Relaxed structures: Cmc21 BaMgF4(010) on I-42d CuInSe2(110)

2 cells of BaMgF4(010) on 1 of CuInSe2(110), with [101] along [1-11]; the film is strained by +0.7% and −0.4% in the plane and +0.0% along its normal. The learned potential PET-MAD placed the film on the substrate, for up to three pairs of terminations. DFT then relaxed up to 6 Å on each side of the interface, with the rest of the substrate held and the rest of the film rigid, and the same atoms of each slab alone.

The interface (12 Ba, 11 Cu, 48 F, 11 In, 12 Mg and 22 Se atoms), relaxed in r2SCAN+rVV10:
116
Lattice="7.1032 0 0 -2.3901 6.689 0 0 0 56" pbc="T T F"
Se 2.552 0.927 6.718
Se 4.715 4.078 6.885
Cu 2.667 3.074 7.607
In -1.908 6.515 7.59
Cu 3.309 0.126 8.828
Se 1.193 4.343 8.931
In 5.916 3.265 9.032
Se 5.732 0.689 9.163
Se 2.285 0.762 10.931
Cu 4.705 6.684 11.038
In 2.359 3.377 11.054
Se 4.801 4.273 11.189
Se 5.988 0.937 12.979
In 3.552 0 13.103
Cu -1.195 3.345 13.103
Se 1.099 4.08 13.226
Se 4.65 4.08 15.025
In 0 0 15.148
Cu 2.357 3.345 15.148
Se 2.436 0.937 15.272
Se 1.241 4.282 17.071
Cu 3.552 0 17.194
In -1.195 3.345 17.194
Se 5.845 0.735 17.318
Se 2.294 0.735 19.116
Cu 0 0 19.24
In 2.357 3.345 19.24
Se 4.793 4.282 19.363
Se 5.988 0.937 21.162
In 3.552 0 21.285
Cu -1.195 3.345 21.285
Se 1.099 4.08 21.409
Se 4.636 4.096 23.178
In 7.086 0.012 23.339
Se 2.416 0.942 23.45
Cu 2.341 3.357 23.354
In -1.166 3.365 25.309
Se 1.258 4.311 25.293
Cu 3.398 0.031 25.449
Se 5.728 0.771 25.446
Cu -2.179 6.614 26.911
In 2.547 3.129 27.235
Se 2.334 0.639 27.48
Se 4.82 4.313 27.455
F 1.713 3.818 29.232
F 6.332 0.45 29.394
F 3.927 2.265 29.93
F -0.793 5.476 30.054
Ba -0.762 2.965 30.166
Ba 1.538 6.433 30.264
Mg -2.162 6.468 30.927
F 1.396 1.508 31.037
Mg 2.601 3.165 30.953
F 3.674 4.868 31.122
F 5.912 0.847 31.92
F 1.121 4.148 31.859
F 3.465 2.513 32.575
F -1.298 5.906 32.605
F -1.026 3.202 33.331
F 1.342 6.525 33.303
Mg 4.936 1.506 33.475
Mg 0.175 4.842 33.458
Ba 1.53 1.388 34.317
Ba 3.889 4.741 34.311
F 6.169 0.627 34.661
F 1.422 3.971 34.661
F 3.969 2.179 35.037
F -0.778 5.524 35.037
F 0.416 2.178 36.56
F 2.773 5.523 36.56
F 2.618 0.625 36.936
F 4.974 3.97 36.936
Ba 5.08 1.395 37.285
Ba 0.333 4.74 37.285
Mg 1.376 1.503 38.115
Mg 3.732 4.848 38.115
F 2.523 3.197 38.241
F -2.223 6.541 38.241
F -0.064 2.518 39.043
F 2.293 5.863 39.043
F 2.309 0.847 39.678
F 4.666 4.192 39.678
F 4.897 1.525 40.476
F 0.151 4.869 40.476
Mg -0.998 3.177 40.604
Mg 1.359 6.521 40.604
Ba 2.707 3.068 41.434
Ba -2.04 6.413 41.434
F 0.244 2.299 41.784
F 2.6 5.643 41.784
F 2.791 0.507 42.16
F 5.147 3.851 42.16
F 6.341 0.506 43.682
F 1.595 3.85 43.682
F 3.796 2.298 44.058
F -0.951 5.642 44.058
Ba -0.845 3.067 44.407
Ba 1.511 6.412 44.407
Mg 2.556 3.173 45.238
Mg -2.191 6.518 45.238
F 1.348 1.522 45.383
F 3.704 4.866 45.383
F 5.879 0.831 46.204
F 1.132 4.175 46.204
F 3.541 2.479 46.757
F -1.205 5.824 46.757
F -1 3.176 47.659
F 1.357 6.521 47.659
Mg 4.96 1.481 47.836
Mg 0.213 4.825 47.836
Ba 1.55 1.379 48.41
Ba 3.907 4.724 48.41
F 6.266 0.56 48.895
F 1.519 3.904 48.895
F 3.9 2.229 49.274
F -0.846 5.573 49.274

The strained slab of Cmc21 BaMgF4(010) alone (12 Ba, 48 F and 12 Mg atoms), relaxed in r2SCAN+rVV10:
72
Lattice="7.1032 0 0 -2.3901 6.689 0 0 0 33.6" pbc="T T F"
F 6.226 0.578 6.89
F 1.49 3.937 6.89
F 3.863 2.261 7.259
F -0.89 5.596 7.258
Ba -0.846 3.07 7.742
Ba 1.495 6.425 7.763
Mg 2.557 3.179 8.316
Mg -2.194 6.518 8.316
F 1.351 1.521 8.492
F 3.7 4.871 8.518
F 5.904 0.826 9.41
F 1.148 4.158 9.409
F 3.479 2.516 9.949
F -1.259 5.871 9.948
F -1.055 3.216 10.767
F 1.311 6.554 10.763
Mg 4.905 1.522 10.922
Mg 0.156 4.863 10.922
Ba 1.498 1.417 11.725
Ba 3.852 4.764 11.72
F 6.143 0.646 12.099
F 1.397 3.99 12.099
F 3.943 2.198 12.475
F -0.803 5.542 12.475
F 0.391 2.197 13.998
F 2.747 5.542 13.998
F 2.592 0.644 14.373
F 4.948 3.989 14.373
Ba 5.054 1.414 14.723
Ba 0.307 4.759 14.723
Mg 1.35 1.522 15.553
Mg 3.707 4.867 15.553
F 2.498 3.216 15.679
F -2.249 6.56 15.679
F -0.089 2.537 16.48
F 2.267 5.882 16.48
F 2.284 0.866 17.115
F 4.64 4.21 17.115
F 4.872 1.544 17.914
F 0.125 4.888 17.914
Mg -1.023 3.196 18.042
Mg 1.333 6.54 18.042
Ba 2.681 3.087 18.872
Ba -2.066 6.432 18.872
F 0.218 2.318 19.222
F 2.575 5.662 19.222
F 2.765 0.526 19.598
F 5.122 3.87 19.598
F 6.316 0.525 21.12
F 1.569 3.869 21.12
F 3.77 2.317 21.496
F -0.976 5.661 21.496
Ba -0.871 3.086 21.845
Ba 1.486 6.431 21.845
Mg 2.531 3.192 22.676
Mg -2.216 6.537 22.676
F 1.322 1.541 22.821
F 3.679 4.885 22.821
F 5.853 0.85 23.642
F 1.107 4.194 23.642
F 3.516 2.498 24.195
F -1.231 5.842 24.195
F -1.025 3.195 25.097
F 1.331 6.54 25.097
Mg 4.934 1.5 25.273
Mg 0.188 4.844 25.273
Ba 1.525 1.398 25.848
Ba 3.881 4.743 25.848
F 6.24 0.579 26.333
F 1.494 3.923 26.333
F 3.875 2.248 26.712
F -0.872 5.592 26.712
